Relaxed structures from a DFT study of Ga on S's site in free-standing monolayer 2H-MoS2

They can include metastable forms and reference structures, such as a clean host or a free molecule. Learned potentials proposed many of the starting structures, and made any amorphous part.

A slab (GaMo36S71, charge -1), relaxed in HSE06:
108
Lattice="18.902 0 0 -9.451 16.3696 0 0 0 19" pbc="T T F"
S 0.002 1.818 7.479
S 3.176 1.813 7.509
S 15.723 1.812 7.506
S -1.583 4.576 7.506
S 1.578 4.556 7.514
S -7.858 15.44 7.51
S 7.87 15.453 7.513
S 6.31 1.817 7.568
S 9.452 1.818 7.58
S 12.594 1.819 7.566
S 4.728 4.546 7.569
S 7.877 4.547 7.584
S 11.023 4.548 7.582
S 14.17 4.551 7.563
S -3.155 7.282 7.567
S 0.001 7.287 7.556
S 3.154 7.275 7.571
S 6.302 7.275 7.585
S 9.45 7.276 7.589
S 12.6 7.278 7.583
S -4.725 10.003 7.581
S -1.573 10.007 7.573
S 1.579 10.006 7.575
S 4.729 10.002 7.583
S 7.877 10.003 7.585
S 11.027 10.003 7.584
S -6.294 12.724 7.569
S -3.143 12.727 7.573
S 0.003 12.73 7.576
S 3.15 12.728 7.575
S 6.304 12.73 7.571
S 9.453 12.73 7.569
S -4.71 15.451 7.557
S -1.568 15.456 7.573
S 1.573 15.457 7.573
S 4.716 15.453 7.554
Mo 0.026 0.017 9.011
Mo -1.573 2.727 8.992
Mo 1.574 2.698 9.011
Mo 3.146 0.002 9.079
Mo 12.603 -0.001 9.111
Mo 15.756 0.012 9.074
Mo 4.719 2.719 9.102
Mo 7.875 2.725 9.126
Mo 11.029 2.726 9.125
Mo 14.184 2.725 9.096
Mo -0.008 5.446 9.076
Mo 3.14 5.444 9.101
Mo -3.144 5.451 9.096
Mo 6.297 5.452 9.127
Mo 9.45 5.455 9.133
Mo 12.604 5.455 9.124
Mo -4.722 8.183 9.126
Mo -1.573 8.184 9.112
Mo 1.575 8.181 9.114
Mo 4.722 8.181 9.128
Mo 7.875 8.185 9.135
Mo 11.027 8.186 9.134
Mo -6.298 10.916 9.127
Mo -3.147 10.912 9.125
Mo 0.002 10.911 9.123
Mo 3.151 10.913 9.126
Mo 6.303 10.918 9.128
Mo 9.453 10.919 9.127
Mo -4.721 13.64 9.114
Mo -1.572 13.639 9.123
Mo 1.578 13.64 9.123
Mo 4.728 13.644 9.114
Mo -7.871 13.651 9.102
Mo 7.882 13.657 9.102
Mo -3.147 16.367 9.113
Mo 0.002 16.367 9.124
S 3.091 1.807 10.624
S 15.822 1.82 10.614
S -1.542 4.485 10.615
S 1.534 4.476 10.612
S -0.001 7.25 10.645
S -7.896 15.518 10.625
S -4.739 15.468 10.646
S 4.747 15.474 10.644
S 7.917 15.533 10.612
S 6.285 1.814 10.662
S 9.453 1.815 10.673
S 12.622 1.816 10.659
S 4.705 4.532 10.655
S 7.87 4.542 10.676
S 11.033 4.543 10.675
S 14.195 4.537 10.651
S -3.138 7.259 10.66
S 3.138 7.255 10.662
S 6.294 7.27 10.677
S 9.451 7.275 10.681
S 12.608 7.272 10.675
S -4.721 10.004 10.673
S -1.571 9.996 10.668
S 1.575 9.996 10.669
S 4.725 10.004 10.674
S 7.877 10.012 10.677
S 11.028 10.011 10.677
S -6.304 12.748 10.663
S -3.15 12.734 10.668
S 0.003 12.73 10.671
S 3.157 12.736 10.668
S 6.312 12.754 10.662
S 9.454 12.757 10.656
S -1.577 15.459 10.668
S 1.584 15.461 10.667
Ga -0.173 1.908 11.521

A slab (GaMo36S71, charge -2, net moment 1 μB), relaxed in r2SCAN+rVV10:
108
Lattice="19.0338 0 0 -9.5169 16.4837 0 0 0 19" pbc="T T F"
S 3.202 1.809 7.825
S 12.681 1.824 7.847
S 15.835 1.809 7.821
S -1.581 4.614 7.821
S 1.581 4.612 7.824
S 14.277 4.578 7.846
S -3.171 7.337 7.846
S 0.001 7.342 7.843
S 3.172 7.335 7.849
S 6.336 12.816 7.849
S -7.898 15.556 7.827
S -4.744 15.56 7.848
S 4.746 15.559 7.844
S 7.9 15.554 7.824
S 0.001 1.831 7.867
S 6.353 1.824 7.852
S 9.516 1.827 7.856
S 4.757 4.576 7.851
S 7.93 4.575 7.857
S 11.102 4.576 7.855
S 6.342 7.326 7.857
S 9.517 7.326 7.858
S 12.691 7.328 7.854
S -4.755 10.076 7.855
S -1.584 10.081 7.852
S 1.585 10.08 7.852
S 4.756 10.074 7.856
S 7.929 10.075 7.856
S 11.106 10.075 7.856
S -6.335 12.817 7.851
S -3.165 12.819 7.855
S 0 12.821 7.855
S 3.166 12.818 7.853
S 9.518 12.823 7.85
S -1.581 15.563 7.855
S 1.581 15.562 7.853
Mo 4.764 2.736 9.397
Mo 7.932 2.742 9.412
Mo 11.103 2.742 9.409
Mo 14.271 2.737 9.391
Mo 1.626 2.768 9.353
Mo 17.41 2.772 9.35
Mo -3.166 5.504 9.391
Mo -0.001 5.51 9.394
Mo 3.165 5.503 9.395
Mo 6.342 5.492 9.407
Mo 9.517 5.492 9.411
Mo 12.692 5.493 9.404
Mo -4.755 8.245 9.408
Mo 4.755 8.244 9.41
Mo 7.929 8.242 9.411
Mo 11.105 8.243 9.41
Mo -1.584 8.252 9.404
Mo 1.584 8.251 9.405
Mo -6.34 10.991 9.411
Mo -3.168 10.991 9.411
Mo 0.001 10.993 9.41
Mo 3.169 10.991 9.411
Mo 6.341 10.99 9.41
Mo 9.517 10.992 9.407
Mo -7.919 13.738 9.396
Mo -4.749 13.733 9.409
Mo -1.582 13.734 9.412
Mo 1.583 13.734 9.41
Mo 4.75 13.733 9.405
Mo 7.92 13.738 9.395
Mo 9.515 16.44 9.355
Mo -6.33 16.477 9.399
Mo -3.164 16.477 9.409
Mo 0.001 16.478 9.412
Mo 3.166 16.477 9.405
Mo 6.333 16.475 9.394
S 15.889 1.831 10.944
S -1.572 4.558 10.945
S 1.569 4.556 10.946
S 14.288 4.571 10.946
S -7.943 15.593 10.949
S 7.942 15.592 10.948
S 3.146 1.83 10.951
S 6.34 1.825 10.964
S 9.519 1.828 10.966
S 12.696 1.826 10.959
S 4.745 4.572 10.951
S 7.927 4.576 10.964
S 11.108 4.576 10.962
S -3.164 7.324 10.959
S 0 7.329 10.956
S 3.164 7.324 10.961
S 6.34 7.324 10.964
S 9.518 7.326 10.965
S 12.694 7.323 10.962
S -4.755 10.074 10.965
S -1.584 10.075 10.965
S 1.585 10.075 10.966
S 4.756 10.075 10.966
S 7.931 10.078 10.964
S 11.103 10.078 10.964
S -6.342 12.828 10.963
S -3.168 12.82 10.968
S 0.001 12.82 10.968
S 3.17 12.821 10.966
S 6.342 12.828 10.961
S 9.517 12.835 10.95
S -4.755 15.566 10.961
S -1.583 15.565 10.968
S 1.587 15.565 10.966
S 4.757 15.566 10.956
Ga 0.001 1.833 11.179

A slab (GaMo36S71, charge -2, net moment 1 μB), relaxed in r2SCAN+rVV10:
108
Lattice="19.0338 0 0 -9.5169 16.4837 0 0 0 19" pbc="T T F"
S 0.003 1.836 7.586
S 3.216 1.818 7.597
S 6.363 1.826 7.647
S 12.674 1.825 7.648
S 15.82 1.815 7.595
S -1.582 4.584 7.613
S 1.59 4.597 7.607
S 4.768 4.582 7.645
S 0.001 7.327 7.649
S -7.923 15.576 7.62
S -4.741 15.557 7.641
S 4.735 15.553 7.635
S 7.916 15.568 7.613
S 9.518 1.827 7.66
S 7.937 4.58 7.664
S 11.104 4.58 7.665
S 14.274 4.579 7.65
S -3.171 7.325 7.659
S 3.176 7.332 7.654
S 6.348 7.334 7.667
S 9.52 7.333 7.674
S 12.691 7.331 7.671
S -4.758 10.074 7.672
S -1.586 10.071 7.665
S 1.584 10.072 7.663
S 4.759 10.076 7.668
S 7.933 10.083 7.673
S 11.104 10.083 7.675
S -6.344 12.826 7.663
S -3.168 12.813 7.663
S -0.002 12.812 7.662
S 3.164 12.812 7.659
S 6.342 12.823 7.659
S 9.518 12.835 7.664
S -1.58 15.557 7.656
S 1.576 15.557 7.655
Mo -0.017 0.045 9.139
Mo 1.618 2.723 9.102
Mo 17.423 2.697 9.109
Mo 3.188 0.016 9.179
Mo 15.841 0.006 9.174
Mo 4.767 2.739 9.185
Mo 7.934 2.743 9.214
Mo 11.103 2.742 9.215
Mo 14.271 2.734 9.188
Mo -3.16 5.481 9.194
Mo 0.008 5.478 9.183
Mo 3.168 5.489 9.189
Mo 6.346 5.495 9.212
Mo 9.52 5.495 9.223
Mo 12.694 5.492 9.216
Mo -4.752 8.24 9.224
Mo -1.581 8.236 9.213
Mo 1.584 8.238 9.21
Mo 4.756 8.242 9.22
Mo 7.932 8.249 9.227
Mo 11.106 8.248 9.229
Mo -6.342 10.999 9.226
Mo -3.169 10.987 9.223
Mo 0 10.985 9.22
Mo 3.168 10.987 9.22
Mo 6.342 10.998 9.223
Mo 9.518 11.006 9.225
Mo -4.752 13.739 9.212
Mo -1.583 13.731 9.218
Mo 1.581 13.73 9.216
Mo 4.749 13.736 9.208
Mo -7.93 13.761 9.205
Mo 7.926 13.758 9.203
Mo -3.164 16.477 9.204
Mo -0.001 16.477 9.214
Mo 3.163 16.475 9.202
S 3.13 1.832 10.73
S 15.905 1.816 10.734
S -1.554 4.492 10.716
S 1.568 4.504 10.719
S 4.745 4.566 10.747
S -7.956 15.649 10.73
S 7.941 15.643 10.735
S 6.336 1.825 10.76
S 9.518 1.825 10.77
S 12.7 1.822 10.76
S 7.927 4.575 10.771
S 11.11 4.573 10.772
S 14.295 4.56 10.751
S -3.156 7.303 10.767
S 0.003 7.296 10.755
S 3.162 7.307 10.764
S 6.34 7.323 10.774
S 9.518 7.328 10.78
S 12.697 7.321 10.777
S -4.755 10.074 10.779
S -1.583 10.063 10.775
S 1.584 10.063 10.773
S 4.756 10.075 10.776
S 7.931 10.087 10.779
S 11.104 10.087 10.781
S -6.349 12.847 10.77
S -3.172 12.822 10.774
S 0 12.816 10.775
S 3.171 12.821 10.771
S 6.346 12.844 10.767
S 9.516 12.86 10.764
S -4.765 15.579 10.753
S -1.588 15.565 10.769
S 1.586 15.564 10.768
S 4.76 15.573 10.75
Ga 0.013 1.897 11.414

A slab (GaMo36S71, charge -2, net moment 1 μB), relaxed in HSE06:
108
Lattice="18.902 0 0 -9.451 16.3696 0 0 0 19" pbc="T T F"
S 3.183 1.796 7.825
S 15.719 1.796 7.825
S -1.571 4.588 7.825
S 1.571 4.587 7.825
S -7.839 15.445 7.826
S 7.839 15.444 7.825
S -0.001 1.82 7.865
S 6.312 1.811 7.856
S 9.451 1.814 7.865
S 12.591 1.811 7.856
S 4.725 4.547 7.855
S 7.876 4.544 7.864
S 11.026 4.544 7.864
S 14.177 4.547 7.855
S -3.149 7.289 7.856
S 0 7.292 7.855
S 3.149 7.289 7.856
S 6.298 7.278 7.864
S 9.451 7.276 7.866
S 12.604 7.278 7.864
S -4.721 10.007 7.865
S -1.573 10.012 7.864
S 1.573 10.012 7.864
S 4.721 10.007 7.865
S 7.873 10.005 7.864
S 11.029 10.005 7.864
S -6.288 12.727 7.856
S -3.142 12.73 7.864
S 0 12.732 7.866
S 3.143 12.73 7.864
S 6.289 12.727 7.856
S 9.451 12.733 7.855
S -4.711 15.452 7.854
S -1.569 15.455 7.864
S 1.57 15.455 7.864
S 4.712 15.452 7.855
Mo 1.618 2.753 9.342
Mo 17.284 2.754 9.342
Mo 9.45 16.321 9.342
Mo 4.732 2.718 9.391
Mo 7.877 2.724 9.41
Mo 11.025 2.724 9.41
Mo 14.17 2.718 9.391
Mo -3.145 5.468 9.391
Mo -0.001 5.471 9.392
Mo 3.145 5.468 9.391
Mo 6.299 5.456 9.405
Mo 9.451 5.455 9.411
Mo 12.603 5.456 9.405
Mo -4.722 8.189 9.41
Mo -1.574 8.195 9.407
Mo 1.574 8.195 9.407
Mo 4.722 8.188 9.41
Mo 7.874 8.186 9.411
Mo 11.028 8.186 9.411
Mo -6.296 10.915 9.41
Mo -3.146 10.916 9.413
Mo 0 10.917 9.414
Mo 3.147 10.916 9.413
Mo 6.296 10.915 9.41
Mo 9.451 10.916 9.405
Mo -7.863 13.641 9.391
Mo -4.716 13.638 9.407
Mo -1.572 13.64 9.414
Mo 1.572 13.64 9.414
Mo 4.717 13.638 9.407
Mo 7.864 13.641 9.391
Mo -6.288 16.364 9.392
Mo -3.142 16.364 9.406
Mo 0 16.365 9.413
Mo 3.143 16.364 9.407
Mo 6.289 16.363 9.392
S 3.126 1.821 10.934
S 15.777 1.821 10.934
S -1.564 4.526 10.934
S 1.563 4.526 10.934
S 4.712 4.54 10.937
S 14.189 4.54 10.937
S 0 7.275 10.948
S 9.452 12.747 10.937
S -7.889 15.482 10.934
S -4.726 15.461 10.948
S 4.726 15.461 10.948
S 7.889 15.481 10.934
S 6.294 1.814 10.952
S 9.451 1.817 10.958
S 12.608 1.815 10.952
S 7.871 4.545 10.954
S 11.031 4.545 10.954
S -3.143 7.273 10.952
S 3.143 7.273 10.952
S 6.297 7.273 10.955
S 9.451 7.276 10.956
S 12.606 7.273 10.955
S -4.723 10.005 10.958
S -1.574 10.005 10.961
S 1.574 10.005 10.961
S 4.724 10.005 10.959
S 7.876 10.009 10.955
S 11.026 10.009 10.955
S -6.299 12.74 10.952
S -3.148 12.733 10.961
S 0 12.732 10.964
S 3.149 12.733 10.961
S 6.3 12.74 10.952
S -1.575 15.459 10.961
S 1.575 15.459 10.961
Ga 0 1.819 11.175

A slab (GaMo36S71, charge +1), relaxed in HSE06:
108
Lattice="18.902 0 0 -9.451 16.3696 0 0 0 19" pbc="T T F"
S 0.008 1.815 7.221
S 3.149 1.844 7.286
S 6.303 1.828 7.343
S 12.607 1.829 7.345
S 15.752 1.836 7.279
S -1.589 4.54 7.279
S 1.602 4.53 7.286
S 4.736 4.551 7.346
S 14.173 4.55 7.345
S -3.155 7.268 7.344
S 0.007 7.276 7.325
S 3.164 7.267 7.346
S -1.575 10 7.343
S 1.584 10.001 7.343
S -6.306 12.727 7.343
S -3.15 12.729 7.342
S 0.005 12.731 7.343
S 3.159 12.728 7.343
S 6.316 12.726 7.346
S 9.454 12.723 7.347
S 7.905 15.447 7.286
S -7.897 15.451 7.286
S -4.723 15.46 7.325
S -1.571 15.464 7.342
S 1.58 15.463 7.343
S 4.73 15.456 7.326
S 9.455 1.825 7.354
S 7.882 4.55 7.361
S 11.028 4.55 7.361
S 6.31 7.274 7.361
S 9.455 7.275 7.367
S 12.601 7.274 7.361
S -4.728 9.999 7.354
S 4.737 9.999 7.355
S 7.883 9.999 7.362
S 11.027 9.999 7.361
Mo 3.12 0.019 8.838
Mo 15.79 0.014 8.838
Mo 0 0.054 8.792
Mo -1.524 2.7 8.768
Mo 1.529 2.703 8.791
Mo 0.008 5.419 8.837
Mo 6.294 0.005 8.883
Mo 9.455 0.002 8.894
Mo 12.617 0.005 8.883
Mo 4.71 2.73 8.882
Mo 7.874 2.728 8.903
Mo 11.036 2.729 8.904
Mo 14.201 2.731 8.882
Mo -3.139 5.436 8.882
Mo 3.147 5.437 8.885
Mo 6.302 5.454 8.907
Mo 9.455 5.455 8.913
Mo 12.608 5.454 8.908
Mo -4.72 8.179 8.903
Mo -1.57 8.171 8.883
Mo 1.581 8.173 8.884
Mo 4.729 8.178 8.904
Mo 7.88 8.184 8.914
Mo 11.03 8.184 8.914
Mo -6.301 10.917 8.903
Mo -3.148 10.911 8.894
Mo 0.005 10.908 8.889
Mo 3.157 10.91 8.895
Mo 6.309 10.916 8.905
Mo 9.455 10.915 8.908
Mo -4.732 13.647 8.883
Mo -1.575 13.642 8.889
Mo 1.583 13.642 8.889
Mo 4.74 13.645 8.885
Mo -7.884 13.657 8.882
Mo 7.893 13.656 8.886
S 3.064 1.815 10.383
S 6.281 1.816 10.437
S 9.454 1.815 10.448
S 12.628 1.816 10.437
S 15.853 1.811 10.382
S -1.516 4.466 10.381
S 1.53 4.471 10.389
S 4.716 4.535 10.442
S 14.195 4.538 10.441
S 0.006 7.235 10.41
S -3.133 7.255 10.437
S 3.142 7.256 10.439
S -4.719 10.005 10.448
S -1.569 9.992 10.435
S 1.577 9.993 10.436
S 4.728 10.004 10.449
S -3.154 12.738 10.435
S 0.004 12.731 10.435
S 3.162 12.737 10.436
S 9.457 12.748 10.442
S -6.306 12.753 10.437
S 6.314 12.75 10.439
S -7.915 15.539 10.383
S -4.757 15.48 10.41
S -1.581 15.462 10.435
S 1.589 15.462 10.435
S 4.764 15.477 10.411
S 7.92 15.54 10.389
S 7.875 4.541 10.457
S 11.034 4.542 10.458
S 6.299 7.272 10.458
S 9.455 7.274 10.463
S 12.611 7.273 10.458
S 7.879 10.009 10.459
S 11.032 10.009 10.457
Ga -0.428 2.064 11.779

A slab (GaMo36S71, net moment 1 μB), relaxed in HSE06:
108
Lattice="18.902 0 0 -9.451 16.3696 0 0 0 19" pbc="T T F"
S 0 1.83 7.367
S 3.185 1.82 7.407
S 15.718 1.819 7.406
S -1.586 4.558 7.425
S 1.586 4.558 7.426
S -7.896 15.456 7.439
S 7.896 15.456 7.44
S 6.313 1.82 7.482
S 9.451 1.819 7.496
S 12.589 1.82 7.482
S 4.736 4.553 7.485
S 7.88 4.551 7.504
S 11.022 4.551 7.504
S 14.166 4.553 7.484
S -3.158 7.275 7.494
S 0 7.277 7.482
S 3.158 7.274 7.495
S 6.306 7.279 7.511
S 9.451 7.28 7.518
S 12.596 7.28 7.511
S -4.732 10.002 7.511
S -1.578 10 7.5
S 1.578 10 7.501
S 4.733 10.002 7.511
S 7.879 10.006 7.518
S 11.023 10.006 7.517
S -6.311 12.73 7.5
S -3.151 12.723 7.496
S 0 12.724 7.497
S 3.151 12.723 7.497
S 6.312 12.73 7.5
S 9.451 12.731 7.504
S -4.715 15.448 7.469
S 4.715 15.448 7.47
S -1.571 15.454 7.489
S 1.571 15.454 7.489
Mo 0.001 0.077 8.942
Mo 1.584 2.682 8.902
Mo 17.318 2.683 8.902
Mo 3.137 0.012 8.982
Mo 6.299 0 9.026
Mo 12.604 0 9.026
Mo 15.766 0.012 8.983
Mo 4.72 2.722 9.014
Mo 7.875 2.726 9.044
Mo 11.027 2.726 9.044
Mo 14.182 2.722 9.014
Mo 0 5.426 8.993
Mo 3.146 5.438 9.021
Mo 15.756 5.439 9.02
Mo 6.3 5.453 9.049
Mo 12.602 5.453 9.049
Mo -1.575 8.173 9.039
Mo 1.575 8.173 9.039
Mo 0 10.906 9.047
Mo -4.73 13.644 9.035
Mo -1.576 13.638 9.041
Mo 1.577 13.638 9.042
Mo 4.73 13.644 9.036
Mo -7.887 13.664 9.037
Mo 7.887 13.665 9.037
Mo 0 16.367 9.039
Mo 9.451 5.456 9.058
Mo -4.724 8.18 9.055
Mo 4.725 8.18 9.056
Mo 7.876 8.187 9.066
Mo 11.026 8.187 9.065
Mo -6.305 10.92 9.059
Mo -3.151 10.91 9.051
Mo 3.152 10.91 9.051
Mo 6.305 10.92 9.059
Mo 9.451 10.922 9.064
S 3.09 1.806 10.531
S 15.813 1.806 10.531
S -1.54 4.452 10.52
S 1.54 4.451 10.52
S -7.91 15.556 10.535
S 7.911 15.556 10.535
S 6.284 1.814 10.577
S 9.451 1.813 10.59
S 12.619 1.814 10.577
S 4.711 4.53 10.575
S 7.871 4.539 10.599
S 11.031 4.539 10.599
S 14.191 4.53 10.575
S -3.139 7.248 10.586
S 0 7.234 10.567
S 3.139 7.248 10.586
S 6.295 7.268 10.605
S 9.451 7.273 10.612
S 12.607 7.268 10.605
S -4.724 10.003 10.602
S -1.574 9.99 10.593
S 1.574 9.99 10.593
S 4.724 10.003 10.603
S 7.875 10.011 10.612
S 11.027 10.011 10.612
S -3.155 12.737 10.59
S 0 12.73 10.59
S 3.156 12.737 10.59
S -6.309 12.758 10.591
S 6.31 12.758 10.591
S 9.451 12.76 10.596
S -4.75 15.477 10.558
S -1.582 15.461 10.583
S 1.583 15.461 10.583
S 4.75 15.477 10.558
Ga 0.002 1.975 11.633

A slab (GaMo36S71, net moment 1 μB), relaxed in HSE06:
108
Lattice="18.902 0 0 -9.451 16.3696 0 0 0 19" pbc="T T F"
S 0.004 1.828 7.369
S 3.187 1.817 7.406
S 15.722 1.817 7.404
S -1.582 4.556 7.423
S 1.589 4.555 7.425
S -7.893 15.455 7.439
S 7.901 15.455 7.439
S 6.316 1.817 7.477
S 9.454 1.817 7.49
S 12.593 1.817 7.476
S 4.739 4.55 7.481
S 7.883 4.548 7.498
S 11.026 4.549 7.497
S 14.171 4.55 7.479
S -3.154 7.272 7.489
S 0.004 7.274 7.478
S 3.162 7.271 7.49
S 6.309 7.277 7.504
S 9.455 7.278 7.509
S 12.6 7.277 7.504
S -4.728 10.001 7.504
S -1.574 9.997 7.494
S 1.582 9.997 7.495
S 4.736 10 7.504
S 7.883 10.004 7.51
S 11.027 10.004 7.51
S -6.308 12.729 7.495
S -3.148 12.721 7.491
S 0.004 12.722 7.491
S 3.155 12.721 7.491
S 6.316 12.729 7.495
S 9.455 12.73 7.499
S -4.712 15.446 7.466
S 4.72 15.446 7.466
S -1.567 15.452 7.483
S 1.575 15.452 7.483
Mo 0.004 0.074 8.943
Mo 1.589 2.68 8.903
Mo 17.32 2.682 8.9
Mo 3.141 0.01 8.981
Mo 15.769 0.01 8.98
Mo 4.724 2.72 9.011
Mo 7.879 2.724 9.038
Mo 11.031 2.724 9.037
Mo 14.185 2.72 9.009
Mo 0.004 5.424 8.991
Mo 3.15 5.436 9.018
Mo 15.759 5.437 9.016
Mo 6.304 5.451 9.043
Mo 12.605 5.452 9.042
Mo -4.721 8.178 9.048
Mo -1.571 8.171 9.034
Mo 1.579 8.17 9.034
Mo 4.728 8.178 9.049
Mo -3.147 10.908 9.045
Mo 0.004 10.904 9.041
Mo 3.155 10.907 9.045
Mo -4.726 13.641 9.031
Mo -1.573 13.636 9.036
Mo 1.58 13.636 9.035
Mo 4.734 13.641 9.03
Mo -7.883 13.662 9.034
Mo 7.891 13.662 9.034
Mo -3.148 16.367 9.022
Mo 0.004 16.364 9.034
Mo 3.156 16.367 9.021
Mo 9.455 5.454 9.051
Mo 7.88 8.185 9.058
Mo 11.03 8.185 9.057
Mo -6.301 10.918 9.053
Mo 6.309 10.918 9.053
Mo 9.455 10.92 9.057
S 3.095 1.803 10.531
S 15.814 1.805 10.529
S -1.538 4.451 10.518
S 1.544 4.451 10.519
S -7.904 15.552 10.534
S 7.913 15.552 10.534
S 6.289 1.812 10.572
S 9.455 1.811 10.584
S 12.621 1.812 10.571
S 4.716 4.528 10.572
S 7.876 4.538 10.592
S 11.034 4.538 10.592
S 14.193 4.528 10.57
S -3.136 7.247 10.58
S 0.003 7.233 10.563
S 3.144 7.247 10.581
S 6.3 7.267 10.599
S 9.455 7.271 10.604
S 12.61 7.266 10.598
S -4.72 10.001 10.596
S -1.57 9.989 10.587
S 1.577 9.989 10.587
S 4.728 10.001 10.596
S 7.879 10.009 10.605
S 11.031 10.009 10.604
S -3.151 12.734 10.584
S 0.004 12.728 10.584
S 3.159 12.734 10.584
S -6.305 12.755 10.586
S 6.313 12.755 10.586
S 9.455 12.756 10.592
S -4.745 15.473 10.554
S -1.578 15.459 10.578
S 1.586 15.459 10.577
S 4.753 15.474 10.554
Ga 0.003 1.98 11.631

A slab (GaMo36S71, charge -1, net moment 2 μB), relaxed in HSE06:
108
Lattice="18.902 0 0 -9.451 16.3696 0 0 0 19" pbc="T T F"
S 0 1.82 7.469
S 3.173 1.814 7.506
S 15.729 1.814 7.506
S -1.581 4.572 7.506
S 1.582 4.572 7.506
S -7.859 15.444 7.505
S 7.859 15.444 7.505
S 6.307 1.82 7.566
S 9.451 1.821 7.579
S 12.595 1.82 7.566
S 7.877 4.549 7.582
S 11.025 4.549 7.582
S 4.729 4.55 7.565
S 14.173 4.55 7.565
S -3.154 7.282 7.566
S 0 7.292 7.554
S 3.154 7.282 7.566
S 6.302 7.278 7.582
S 9.451 7.277 7.587
S 12.601 7.278 7.582
S -4.726 10.005 7.579
S -1.576 10.01 7.572
S 1.576 10.01 7.572
S 4.726 10.005 7.579
S 7.876 10.003 7.582
S 11.027 10.003 7.582
S -6.297 12.727 7.566
S -3.146 12.73 7.572
S 0 12.733 7.575
S 3.147 12.73 7.572
S 6.298 12.727 7.566
S 9.451 12.729 7.564
S -4.712 15.454 7.554
S -1.57 15.459 7.572
S 1.571 15.459 7.572
S 4.713 15.454 7.554
Mo 0 0.013 8.997
Mo -1.564 2.724 8.997
Mo 1.564 2.723 8.997
Mo 3.143 0.005 9.073
Mo 6.3 0 9.112
Mo 9.451 0 9.123
Mo 12.602 0 9.112
Mo 15.76 0.005 9.073
Mo 4.715 2.724 9.097
Mo 7.873 2.727 9.125
Mo 11.03 2.727 9.125
Mo 14.187 2.724 9.097
Mo 0 5.45 9.073
Mo -3.141 5.451 9.097
Mo 3.141 5.451 9.097
Mo 6.297 5.455 9.123
Mo 9.451 5.456 9.131
Mo 12.606 5.455 9.123
Mo -4.722 8.185 9.125
Mo -1.574 8.186 9.112
Mo 1.574 8.186 9.112
Mo 4.722 8.185 9.125
Mo 7.875 8.187 9.132
Mo 11.028 8.187 9.132
Mo -6.3 10.918 9.125
Mo -3.149 10.915 9.123
Mo 0 10.915 9.122
Mo 3.149 10.915 9.123
Mo 6.301 10.918 9.125
Mo 9.451 10.919 9.123
Mo -4.725 13.643 9.111
Mo -1.575 13.642 9.122
Mo 1.575 13.642 9.122
Mo 4.725 13.643 9.112
Mo -7.876 13.654 9.097
Mo 7.877 13.654 9.097
S 3.078 1.818 10.612
S 15.825 1.818 10.612
S -1.536 4.487 10.612
S 1.537 4.487 10.612
S 0 7.254 10.643
S -7.91 15.525 10.612
S -4.745 15.473 10.643
S 4.746 15.473 10.643
S 7.911 15.525 10.612
S 6.28 1.818 10.659
S 9.451 1.818 10.672
S 12.622 1.818 10.659
S 4.705 4.536 10.651
S 7.869 4.544 10.674
S 11.033 4.544 10.674
S 14.198 4.536 10.651
S -3.138 7.26 10.659
S 3.138 7.26 10.659
S 6.294 7.273 10.674
S 9.451 7.276 10.679
S 12.608 7.273 10.674
S -4.723 10.006 10.672
S -1.573 9.999 10.667
S 1.574 9.999 10.667
S 4.724 10.006 10.672
S 7.876 10.013 10.674
S 11.026 10.013 10.674
S -3.154 12.737 10.667
S 0 12.733 10.669
S 3.155 12.738 10.667
S -6.309 12.752 10.659
S 6.309 12.752 10.659
S 9.451 12.757 10.651
S -1.581 15.463 10.667
S 1.581 15.463 10.667
Ga 0 1.821 11.531
